Relaxed structures from a DFT study of 2,2,6,6-tetramethyl-3,5-heptanedione (enol) adsorbed on bare TiN(100)

They can include metastable forms and reference structures, such as a clean host or a free molecule. Learned potentials proposed many of the starting structures, and made any amorphous part.

A slab (C11H20N80O2Ti80), relaxed in r2SCAN+rVV10 with the first 80 atoms held:
193
Lattice="13.3585 0 0 0 13.3585 0 0 0 30" pbc="T T F"
N 0 0 5
N 6.679 0 5
Ti 4.676 0.668 5
Ti 11.355 0.668 5
N 2.672 1.336 5
N 9.351 1.336 5
Ti 0.668 2.004 5
Ti 7.347 2.004 5
N 5.343 2.672 5
N 12.023 2.672 5
Ti 3.34 3.34 5
Ti 10.019 3.34 5
N 1.336 4.008 5
N 8.015 4.008 5
Ti 6.011 4.676 5
Ti 12.691 4.676 5
N 4.008 5.343 5
N 10.687 5.343 5
Ti 2.004 6.011 5
Ti 8.683 6.011 5
N 0 6.679 5
N 6.679 6.679 5
Ti 4.676 7.347 5
Ti 11.355 7.347 5
N 2.672 8.015 5
N 9.351 8.015 5
Ti 0.668 8.683 5
Ti 7.347 8.683 5
N 5.343 9.351 5
N 12.023 9.351 5
Ti 3.34 10.019 5
Ti 10.019 10.019 5
N 1.336 10.687 5
N 8.015 10.687 5
Ti 6.011 11.355 5
Ti 12.691 11.355 5
N 4.008 12.023 5
N 10.687 12.023 5
Ti 2.004 12.691 5
Ti 8.683 12.691 5
Ti 0 0 7.112
Ti 6.679 0 7.112
N 4.676 0.668 7.112
N 11.355 0.668 7.112
Ti 2.672 1.336 7.112
Ti 9.351 1.336 7.112
N 0.668 2.004 7.112
N 7.347 2.004 7.112
Ti 5.343 2.672 7.112
Ti 12.023 2.672 7.112
N 3.34 3.34 7.112
N 10.019 3.34 7.112
Ti 1.336 4.008 7.112
Ti 8.015 4.008 7.112
N 6.011 4.676 7.112
N 12.691 4.676 7.112
Ti 4.008 5.343 7.112
Ti 10.687 5.343 7.112
N 2.004 6.011 7.112
N 8.683 6.011 7.112
Ti 0 6.679 7.112
Ti 6.679 6.679 7.112
N 4.676 7.347 7.112
N 11.355 7.347 7.112
Ti 2.672 8.015 7.112
Ti 9.351 8.015 7.112
N 0.668 8.683 7.112
N 7.347 8.683 7.112
Ti 5.343 9.351 7.112
Ti 12.023 9.351 7.112
N 3.34 10.019 7.112
N 10.019 10.019 7.112
Ti 1.336 10.687 7.112
Ti 8.015 10.687 7.112
N 6.011 11.355 7.112
N 12.691 11.355 7.112
Ti 4.008 12.023 7.112
Ti 10.687 12.023 7.112
N 2.004 12.691 7.112
N 8.683 12.691 7.112
N 6.678 0 9.239
Ti 4.669 0.67 9.223
Ti 11.38 0.671 9.234
N 9.358 1.335 9.244
Ti 0.665 2.002 9.204
Ti 7.346 2.003 9.225
N 5.335 2.671 9.245
Ti 3.313 3.331 9.236
Ti 10.023 3.337 9.228
N 8.014 4.005 9.239
Ti 6.009 4.671 9.222
Ti 12.711 4.658 9.228
N 4.004 5.339 9.245
N 10.691 5.339 9.237
Ti 1.999 6.003 9.222
Ti 8.678 6.011 9.221
N 0.001 6.676 9.239
N 6.675 6.678 9.239
Ti 4.673 7.348 9.224
Ti 11.357 7.343 9.225
N 2.67 8.013 9.242
N 9.352 8.013 9.239
Ti 0.667 8.682 9.23
Ti 7.347 8.683 9.222
N 5.343 9.352 9.24
N 12.025 9.354 9.242
Ti 3.337 10.021 9.225
Ti 10.022 10.018 9.223
N 1.336 10.691 9.239
N 8.019 10.687 9.239
Ti 6.017 11.354 9.22
Ti 12.699 11.37 9.226
N 4.004 12.024 9.239
N 10.69 12.026 9.246
Ti 1.983 12.71 9.221
Ti 8.685 12.693 9.223
N 0.001 0.005 9.252
N 2.671 1.334 9.253
N 12.022 2.672 9.251
N 1.338 4.008 9.261
Ti 9.353 1.338 11.237
N 0.663 2.025 11.192
Ti 5.337 2.666 11.237
Ti 8.011 4.006 11.232
Ti 4.006 5.344 11.237
Ti 10.673 5.342 11.224
Ti 6.679 6.679 11.233
Ti 13.356 6.669 11.24
Ti 2.672 8.025 11.234
Ti 9.349 8.015 11.232
Ti 12.023 9.344 11.233
Ti 5.345 9.35 11.233
Ti 1.338 10.697 11.241
Ti 8.017 10.685 11.233
Ti 4.017 12.017 11.226
Ti 10.69 12.024 11.24
Ti 6.681 13.356 11.231
Ti 2.662 1.311 11.335
Ti 12.033 2.675 11.301
N 12.68 4.682 11.329
N 2.015 12.672 11.312
Ti 13.356 0.019 11.417
N 4.674 0.66 11.388
N 11.347 0.663 11.386
N 7.345 2.002 11.389
N 3.35 3.336 11.386
N 10.017 3.338 11.391
Ti 1.349 4.005 11.424
N 6.01 4.674 11.388
N 2.006 6.016 11.37
N 8.68 6.011 11.389
N 4.675 7.346 11.391
N 11.351 7.348 11.379
N 0.666 8.683 11.391
N 7.347 8.682 11.389
N 3.342 10.019 11.389
N 10.021 10.019 11.392
N 6.015 11.352 11.387
N 12.692 11.362 11.385
N 8.683 12.69 11.388
O 1.974 1.227 13.399
O 1.169 3.726 13.405
C 0.551 0.757 13.521
H 12.089 5.948 13.498
H 1.94 2.193 13.598
H 0.975 11.241 13.567
C 13.043 1.927 13.862
C 0.012 3.261 13.903
H 10.627 3.903 13.978
H 0.44 5.915 14.008
H 12.056 12.138 13.951
H 2.426 12.189 14.005
H 12.105 1.662 14.333
C 12.769 5.716 14.321
C 1.441 11.866 14.342
C 0.536 13.059 14.671
C 12.616 4.264 14.796
C 11.13 3.943 14.95
C 12.478 12.516 14.889
H 12.521 6.398 15.137
H 1.561 11.23 15.223
H 11.798 13.266 15.297
H 10.964 2.99 15.455
H 10.648 4.717 15.553
H 12.509 11.685 15.598
H 2.06 0.688 15.872
C 1.041 0.314 15.986
H 1.008 4.37 16.092
C 13.297 4.17 16.178
H 0.406 1.144 16.296
H 13.165 3.176 16.608
H 1.038 12.926 16.785
H 12.862 4.902 16.862

A slab (C11H20N80O2Ti80), relaxed in r2SCAN+rVV10 with the first 80 atoms held:
193
Lattice="13.3585 0 0 0 13.3585 0 0 0 30" pbc="T T F"
N 0 0 5
N 6.679 0 5
Ti 4.676 0.668 5
Ti 11.355 0.668 5
N 2.672 1.336 5
N 9.351 1.336 5
Ti 0.668 2.004 5
Ti 7.347 2.004 5
N 5.343 2.672 5
N 12.023 2.672 5
Ti 3.34 3.34 5
Ti 10.019 3.34 5
N 1.336 4.008 5
N 8.015 4.008 5
Ti 6.011 4.676 5
Ti 12.691 4.676 5
N 4.008 5.343 5
N 10.687 5.343 5
Ti 2.004 6.011 5
Ti 8.683 6.011 5
N 0 6.679 5
N 6.679 6.679 5
Ti 4.676 7.347 5
Ti 11.355 7.347 5
N 2.672 8.015 5
N 9.351 8.015 5
Ti 0.668 8.683 5
Ti 7.347 8.683 5
N 5.343 9.351 5
N 12.023 9.351 5
Ti 3.34 10.019 5
Ti 10.019 10.019 5
N 1.336 10.687 5
N 8.015 10.687 5
Ti 6.011 11.355 5
Ti 12.691 11.355 5
N 4.008 12.023 5
N 10.687 12.023 5
Ti 2.004 12.691 5
Ti 8.683 12.691 5
Ti 0 0 7.112
Ti 6.679 0 7.112
N 4.676 0.668 7.112
N 11.355 0.668 7.112
Ti 2.672 1.336 7.112
Ti 9.351 1.336 7.112
N 0.668 2.004 7.112
N 7.347 2.004 7.112
Ti 5.343 2.672 7.112
Ti 12.023 2.672 7.112
N 3.34 3.34 7.112
N 10.019 3.34 7.112
Ti 1.336 4.008 7.112
Ti 8.015 4.008 7.112
N 6.011 4.676 7.112
N 12.691 4.676 7.112
Ti 4.008 5.343 7.112
Ti 10.687 5.343 7.112
N 2.004 6.011 7.112
N 8.683 6.011 7.112
Ti 0 6.679 7.112
Ti 6.679 6.679 7.112
N 4.676 7.347 7.112
N 11.355 7.347 7.112
Ti 2.672 8.015 7.112
Ti 9.351 8.015 7.112
N 0.668 8.683 7.112
N 7.347 8.683 7.112
Ti 5.343 9.351 7.112
Ti 12.023 9.351 7.112
N 3.34 10.019 7.112
N 10.019 10.019 7.112
Ti 1.336 10.687 7.112
Ti 8.015 10.687 7.112
N 6.011 11.355 7.112
N 12.691 11.355 7.112
Ti 4.008 12.023 7.112
Ti 10.687 12.023 7.112
N 2.004 12.691 7.112
N 8.683 12.691 7.112
N 6.683 0 9.245
Ti 4.676 0.669 9.226
Ti 11.353 0.668 9.205
N 2.666 1.337 9.245
Ti 0.646 1.987 9.237
Ti 7.363 2 9.226
N 5.346 2.67 9.242
Ti 3.335 3.34 9.225
Ti 10.021 3.312 9.221
N 1.331 4.002 9.245
N 8.017 4.005 9.239
Ti 6.01 4.672 9.225
Ti 12.688 4.667 9.222
N 4.005 5.343 9.24
N 10.685 5.337 9.238
Ti 2.002 6.012 9.222
Ti 8.681 6.009 9.223
N 6.678 6.677 9.24
N 13.356 6.678 9.238
Ti 4.676 7.347 9.224
Ti 11.354 7.349 9.22
N 2.671 8.017 9.24
N 9.351 8.016 9.239
Ti 0.666 8.686 9.223
Ti 7.348 8.681 9.222
N 5.344 9.351 9.24
N 12.022 9.359 9.236
Ti 3.339 10.022 9.226
Ti 10.019 10.025 9.228
N 1.334 10.69 9.238
N 8.018 10.692 9.245
Ti 6.015 11.355 9.224
Ti 12.689 11.382 9.227
N 4.006 12.024 9.242
Ti 1.994 12.695 9.222
Ti 8.7 12.71 9.233
N 0.002 0.001 9.263
N 9.355 1.334 9.251
N 12.021 2.672 9.253
N 10.686 12.023 9.251
Ti 6.684 0.001 11.24
N 11.367 0.651 11.194
Ti 2.669 1.335 11.238
Ti 5.338 2.675 11.234
Ti 1.329 4.008 11.238
Ti 8.022 4.006 11.239
Ti 4.005 5.344 11.234
Ti 10.688 5.352 11.225
Ti -0.001 6.68 11.229
Ti 6.678 6.677 11.234
Ti 2.672 8.017 11.233
Ti 9.348 8.014 11.232
Ti 5.343 9.349 11.234
Ti 12.016 9.346 11.225
Ti 1.331 10.69 11.235
Ti 8.016 10.685 11.237
Ti 4.015 12.019 11.233
Ti 11.998 2.678 11.334
N 10.01 3.36 11.312
N 12.691 11.343 11.324
Ti 10.692 12.03 11.301
Ti 0.004 0.007 11.431
N 4.676 0.669 11.391
Ti 9.364 1.327 11.414
N 0.67 2.013 11.387
N 7.353 2.002 11.384
N 3.339 3.34 11.39
N 6.009 4.675 11.391
N 12.683 4.678 11.387
N 2.001 6.012 11.39
N 8.684 6.013 11.387
N 4.674 7.347 11.389
N 11.354 7.349 11.387
N 0.666 8.681 11.376
N 7.346 8.682 11.39
N 3.34 10.018 11.391
N 10.018 10.019 11.396
N 6.011 11.354 11.391
N 2.009 12.69 11.373
N 8.674 12.688 11.384
O 13.017 0.005 13.407
O 11.515 2.182 13.401
C 10.278 1.336 13.518
H 12.262 1.573 13.608
H 8.288 3.452 13.574
H 13.025 9.965 13.552
H 7.553 1.137 13.919
H 0.832 11.274 13.876
C 11.937 12.746 13.913
C 10.68 13.3 13.862
H 9.925 3.992 14.041
H 10.582 10.313 14.243
C 0.026 10.668 14.306
H 9.897 12.721 14.332
C 9.057 3.415 14.359
C 9.425 1.959 14.669
C 12.262 11.563 14.84
C 8.116 1.185 14.857
H 0.446 10.073 15.12
H 8.276 0.168 15.219
H 8.622 3.89 15.242
C 11.048 10.691 15.158
H 7.491 1.697 15.594
H 10.294 11.233 15.732
H 11.361 9.835 15.76
H 11.149 2.48 15.896
H 0.307 12.816 15.937
C 10.202 1.946 15.995
C 12.783 12.208 16.142
H 10.416 0.923 16.306
H 12.022 12.846 16.592
H 9.62 2.425 16.787
H 13.054 11.431 16.861

A slab (C11H20N80O2Ti80), relaxed in rev-vdW-DF2 with the first 80 atoms held:
193
Lattice="13.3772 0 0 0 13.3772 0 0 0 30.042" pbc="T T F"
N 0 0 5.007
N 6.688 0 5.007
Ti 4.683 0.669 5.007
Ti 11.371 0.669 5.007
N 2.676 1.338 5.007
N 9.364 1.338 5.007
Ti 0.669 2.007 5.007
Ti 7.357 2.007 5.007
N 5.351 2.676 5.007
N 12.04 2.676 5.007
Ti 3.345 3.345 5.007
Ti 10.033 3.345 5.007
N 1.338 4.014 5.007
N 8.026 4.014 5.007
Ti 6.019 4.683 5.007
Ti 12.709 4.683 5.007
N 4.014 5.351 5.007
N 10.702 5.351 5.007
Ti 2.007 6.019 5.007
Ti 8.695 6.019 5.007
N 0 6.688 5.007
N 6.688 6.688 5.007
Ti 4.683 7.357 5.007
Ti 11.371 7.357 5.007
N 2.676 8.026 5.007
N 9.364 8.026 5.007
Ti 0.669 8.695 5.007
Ti 7.357 8.695 5.007
N 5.351 9.364 5.007
N 12.04 9.364 5.007
Ti 3.345 10.033 5.007
Ti 10.033 10.033 5.007
N 1.338 10.702 5.007
N 8.026 10.702 5.007
Ti 6.019 11.371 5.007
Ti 12.709 11.371 5.007
N 4.014 12.04 5.007
N 10.702 12.04 5.007
Ti 2.007 12.709 5.007
Ti 8.695 12.709 5.007
Ti 0 0 7.122
Ti 6.688 0 7.122
N 4.683 0.669 7.122
N 11.371 0.669 7.122
Ti 2.676 1.338 7.122
Ti 9.364 1.338 7.122
N 0.669 2.007 7.122
N 7.357 2.007 7.122
Ti 5.351 2.676 7.122
Ti 12.04 2.676 7.122
N 3.345 3.345 7.122
N 10.033 3.345 7.122
Ti 1.338 4.014 7.122
Ti 8.026 4.014 7.122
N 6.019 4.683 7.122
N 12.709 4.683 7.122
Ti 4.014 5.351 7.122
Ti 10.702 5.351 7.122
N 2.007 6.019 7.122
N 8.695 6.019 7.122
Ti 0 6.688 7.122
Ti 6.688 6.688 7.122
N 4.683 7.357 7.122
N 11.371 7.357 7.122
Ti 2.676 8.026 7.122
Ti 9.364 8.026 7.122
N 0.669 8.695 7.122
N 7.357 8.695 7.122
Ti 5.351 9.364 7.122
Ti 12.04 9.364 7.122
N 3.345 10.033 7.122
N 10.033 10.033 7.122
Ti 1.338 10.702 7.122
Ti 8.026 10.702 7.122
N 6.019 11.371 7.122
N 12.709 11.371 7.122
Ti 4.014 12.04 7.122
Ti 10.702 12.04 7.122
N 2.007 12.709 7.122
N 8.695 12.709 7.122
Ti 4.675 0.671 9.233
Ti 11.395 0.672 9.245
Ti 0.666 2.004 9.218
Ti 7.356 2.006 9.233
Ti 3.317 3.335 9.248
Ti 10.038 3.341 9.238
Ti 6.017 4.678 9.232
Ti 12.729 4.664 9.239
N 10.705 5.347 9.25
Ti 2.002 6.009 9.232
Ti 8.691 6.019 9.231
Ti 4.68 7.359 9.233
Ti 11.372 7.353 9.234
Ti 0.669 8.695 9.238
Ti 7.357 8.695 9.232
Ti 3.342 10.035 9.234
Ti 10.036 10.032 9.232
Ti 6.025 11.369 9.229
Ti 12.716 11.387 9.237
Ti 1.986 12.727 9.234
Ti 8.697 12.71 9.232
N 0.001 0.005 9.264
N 6.688 0 9.253
N 2.674 1.336 9.264
N 9.37 1.337 9.258
N 5.342 2.675 9.259
N 12.039 2.675 9.263
N 1.34 4.013 9.274
N 8.026 4.011 9.253
N 4.01 5.346 9.259
N 0.001 6.685 9.251
N 6.685 6.688 9.253
N 2.674 8.024 9.255
N 9.364 8.025 9.253
N 5.351 9.365 9.253
N 12.042 9.367 9.255
N 1.338 10.706 9.251
N 8.03 10.701 9.253
N 4.01 12.041 9.252
N 10.705 12.042 9.259
N 0.663 2.027 11.215
Ti 8.022 4.011 11.247
Ti 10.69 5.35 11.238
Ti 6.688 6.688 11.249
Ti 2.676 8.035 11.248
Ti 9.362 8.026 11.247
Ti 5.353 9.363 11.248
Ti 12.04 9.359 11.247
Ti 8.028 10.7 11.249
Ti 4.022 12.034 11.24
Ti 6.69 13.375 11.246
Ti 2.668 1.313 11.348
Ti 9.365 1.339 11.251
Ti 5.345 2.671 11.252
Ti 12.048 2.677 11.316
N 12.697 4.689 11.347
Ti 4.012 5.351 11.253
Ti 13.375 6.681 11.251
Ti 1.34 10.71 11.254
Ti 10.704 12.04 11.255
N 2.018 12.69 11.331
Ti 13.374 0.016 11.421
N 4.681 0.661 11.402
N 11.362 0.664 11.402
N 7.356 2.005 11.403
N 3.354 3.341 11.402
N 10.031 3.344 11.406
Ti 1.348 4.011 11.439
N 6.019 4.68 11.402
N 2.009 6.025 11.386
N 8.692 6.019 11.403
N 4.681 7.357 11.404
N 11.367 7.358 11.393
N 0.667 8.694 11.403
N 7.357 8.694 11.402
N 3.347 10.033 11.402
N 10.034 10.033 11.405
N 6.023 11.368 11.401
N 12.71 11.376 11.401
N 8.695 12.708 11.402
O 1.984 1.238 13.423
O 1.155 3.731 13.431
C 0.564 0.753 13.546
H 12.101 5.936 13.526
H 1.934 2.221 13.608
H 1.036 11.248 13.581
C 13.056 1.91 13.879
C 13.369 3.255 13.927
H 10.61 3.896 14
H 12.108 12.099 13.962
H 2.476 12.221 14.05
H 0.422 5.926 14.107
H 12.111 1.629 14.345
C 12.755 5.705 14.381
C 1.483 11.881 14.372
C 0.554 13.064 14.695
C 12.606 4.244 14.837
C 12.517 12.497 14.905
C 11.116 3.913 14.98
H 12.463 6.382 15.199
H 1.601 11.237 15.257
H 11.815 13.246 15.301
H 10.95 2.938 15.463
H 10.626 4.673 15.608
H 12.553 11.669 15.631
H 2.059 0.715 15.907
C 1.044 0.307 16.02
H 0.985 4.331 16.147
C 13.283 4.133 16.225
H 0.38 1.122 16.34
H 13.144 3.13 16.651
H 1.063 12.927 16.819
H 12.845 4.868 16.92

A slab (C11H20N80O2Ti80), relaxed in vdW-DF2 with the first 80 atoms held:
193
Lattice="13.6898 0 0 0 13.6898 0 0 0 30.744" pbc="T T F"
N 0 0 5.124
N 6.845 0 5.124
Ti 4.792 0.685 5.124
Ti 11.637 0.685 5.124
N 2.738 1.369 5.124
N 9.583 1.369 5.124
Ti 0.685 2.054 5.124
Ti 7.529 2.054 5.124
N 5.476 2.738 5.124
N 12.321 2.738 5.124
Ti 3.423 3.423 5.124
Ti 10.268 3.423 5.124
N 1.369 4.107 5.124
N 8.214 4.107 5.124
Ti 6.16 4.792 5.124
Ti 13.006 4.792 5.124
N 4.107 5.476 5.124
N 10.952 5.476 5.124
Ti 2.054 6.16 5.124
Ti 8.898 6.16 5.124
N 0 6.845 5.124
N 6.845 6.845 5.124
Ti 4.792 7.529 5.124
Ti 11.637 7.529 5.124
N 2.738 8.214 5.124
N 9.583 8.214 5.124
Ti 0.685 8.898 5.124
Ti 7.529 8.898 5.124
N 5.476 9.583 5.124
N 12.321 9.583 5.124
Ti 3.423 10.268 5.124
Ti 10.268 10.268 5.124
N 1.369 10.952 5.124
N 8.214 10.952 5.124
Ti 6.16 11.637 5.124
Ti 13.006 11.637 5.124
N 4.107 12.321 5.124
N 10.952 12.321 5.124
Ti 2.054 13.006 5.124
Ti 8.898 13.006 5.124
Ti 0 0 7.288
Ti 6.845 0 7.288
N 4.792 0.685 7.288
N 11.637 0.685 7.288
Ti 2.738 1.369 7.288
Ti 9.583 1.369 7.288
N 0.685 2.054 7.288
N 7.529 2.054 7.288
Ti 5.476 2.738 7.288
Ti 12.321 2.738 7.288
N 3.423 3.423 7.288
N 10.268 3.423 7.288
Ti 1.369 4.107 7.288
Ti 8.214 4.107 7.288
N 6.16 4.792 7.288
N 13.006 4.792 7.288
Ti 4.107 5.476 7.288
Ti 10.952 5.476 7.288
N 2.054 6.16 7.288
N 8.898 6.16 7.288
Ti 0 6.845 7.288
Ti 6.845 6.845 7.288
N 4.792 7.529 7.288
N 11.637 7.529 7.288
Ti 2.738 8.214 7.288
Ti 9.583 8.214 7.288
N 0.685 8.898 7.288
N 7.529 8.898 7.288
Ti 5.476 9.583 7.288
Ti 12.321 9.583 7.288
N 3.423 10.268 7.288
N 10.268 10.268 7.288
Ti 1.369 10.952 7.288
Ti 8.214 10.952 7.288
N 6.16 11.637 7.288
N 13.006 11.637 7.288
Ti 4.107 12.321 7.288
Ti 10.952 12.321 7.288
N 2.054 13.006 7.288
N 8.898 13.006 7.288
Ti 8.889 6.161 9.448
Ti 6.17 11.634 9.447
N 0 0.006 9.485
N 6.844 0 9.481
Ti 4.781 0.688 9.453
Ti 11.673 0.682 9.466
N 2.739 1.367 9.488
N 9.591 1.368 9.487
Ti 0.687 2.053 9.454
Ti 7.528 2.052 9.452
N 5.464 2.737 9.489
N 12.318 2.739 9.481
Ti 3.38 3.412 9.47
Ti 10.267 3.421 9.456
N 1.372 4.107 9.499
N 8.211 4.105 9.481
Ti 6.157 4.786 9.452
Ti 13.04 4.77 9.459
N 4.103 5.47 9.49
N 10.955 5.472 9.476
Ti 2.047 6.14 9.455
N 0.001 6.842 9.476
N 6.84 6.844 9.482
Ti 4.788 7.531 9.452
Ti 11.635 7.524 9.451
N 2.736 8.21 9.484
N 9.583 8.213 9.481
Ti 0.684 8.898 9.455
Ti 7.53 8.898 9.451
N 5.476 9.584 9.481
N 12.324 9.586 9.484
Ti 3.421 10.27 9.451
Ti 10.272 10.268 9.452
N 1.369 10.956 9.476
N 8.219 10.952 9.482
Ti 13.016 11.66 9.461
N 4.104 12.322 9.478
N 10.956 12.324 9.489
Ti 2.022 13.033 9.459
Ti 8.902 13.009 9.451
Ti 6.844 -0.001 11.518
Ti 9.58 1.368 11.522
N 0.67 2.072 11.481
Ti 5.472 2.735 11.524
Ti 8.212 4.104 11.519
Ti 4.101 5.475 11.525
Ti 10.937 5.482 11.505
Ti 0 6.837 11.512
Ti 6.843 6.842 11.521
Ti 2.739 8.227 11.518
Ti 9.58 8.216 11.518
Ti 5.48 9.581 11.519
Ti 12.321 9.572 11.518
Ti 1.368 10.962 11.518
Ti 8.218 10.953 11.521
Ti 4.119 12.31 11.507
Ti 10.961 12.323 11.527
Ti 2.74 1.338 11.626
Ti 12.311 2.743 11.556
N 12.991 4.799 11.596
N 2.051 6.159 11.648
N 2.066 12.983 11.583
Ti 0.003 0.026 11.738
N 4.79 0.676 11.659
N 11.632 0.683 11.667
N 7.527 2.052 11.659
N 3.429 3.421 11.664
N 10.265 3.424 11.666
N 6.159 4.79 11.658
N 8.896 6.161 11.657
N 4.79 7.527 11.66
N 11.636 7.53 11.651
N 0.683 8.897 11.657
N 7.53 8.898 11.658
N 3.425 10.265 11.656
N 10.27 10.268 11.661
N 6.164 11.633 11.656
N 13.011 11.648 11.665
N 8.899 13.005 11.658
Ti 1.375 4.097 11.794
O 2.083 1.208 13.754
O 1.135 3.811 13.759
C 0.606 0.733 13.929
H 1.187 11.552 13.934
H 12.14 5.754 13.984
H 2.103 2.141 14.058
C 13.455 1.907 14.327
C 0.028 3.259 14.351
H 0.149 6.022 14.423
H 12.516 12.305 14.378
H 2.583 12.519 14.466
C 1.592 12.164 14.75
H 12.547 1.613 14.833
H 10.927 3.616 14.763
C 12.871 5.672 14.791
C 0.635 13.338 15.087
C 12.965 4.219 15.325
C 12.908 12.736 15.303
H 12.548 6.341 15.593
H 1.694 11.503 15.616
C 11.531 3.74 15.667
H 12.191 13.474 15.669
H 12.959 11.936 16.048
H 11.529 2.795 16.215
H 2.116 0.71 16.318
H 11.04 4.482 16.302
C 1.124 0.269 16.43
H 1.143 4.597 16.42
C 0.127 4.259 16.635
H 0.442 1.046 16.779
H 0.183 3.271 17.095
H 1.181 13.19 17.207
H 13.369 4.949 17.355
